Relaxed surfaces of LaAc2V2N6 (I4/mmm)

Miller indices refer to the conventional cell with roughly a = 4.0 Å, c = 20.5 Å. A slab's termination, or an adsorbate's site, needn't be the most stable one. Unless it was free, the lattice is the bulk crystal's, which may come from another functional.

A (001) slab (4 Ac, 2 La, 12 N and 4 V atoms), relaxed in r2SCAN:
22
Lattice="3.9474 0 0 0 3.9474 0 0 0 33.7583" pbc="T T F"
N 0 0 7.924
Ac 1.974 1.974 8.172
V 0 0 9.686
N 1.974 0 10.001
N 0 1.974 10.001
La 1.974 1.974 11.773
N 1.974 0 13.479
N 0 1.974 13.479
V 0 0 13.804
Ac 1.974 1.974 15.376
N 0 0 15.611
N 1.974 1.974 18.147
Ac 0 0 18.383
V 1.974 1.974 19.954
N 1.974 0 20.279
N 0 1.974 20.279
La 0 0 21.985
N 1.974 0 23.757
N 0 1.974 23.757
V 1.974 1.974 24.072
Ac 0 0 25.586
N 1.974 1.974 25.834

A (001) slab with Ac2N2 beyond the crystal's formula (4 Ac, 1 La, 8 N and 2 V atoms), relaxed in r2SCAN:
15
Lattice="3.9474 0 0 0 3.9474 0 0 0 29.0708" pbc="T T F"
Ac 0.036 0.062 8.06
N 1.671 2.053 8.259
N 3.934 0.038 10.624
Ac 1.911 2.048 10.843
V 3.844 0.122 12.491
N 0.061 1.908 12.815
N 2.067 3.917 12.818
La 1.985 1.985 14.535
N 1.908 0.061 16.256
N 3.917 2.067 16.253
V 0.122 3.844 16.58
Ac 2.048 1.911 18.228
N 0.038 3.934 18.447
N 2.053 1.671 20.812
Ac 0.062 0.036 21.011
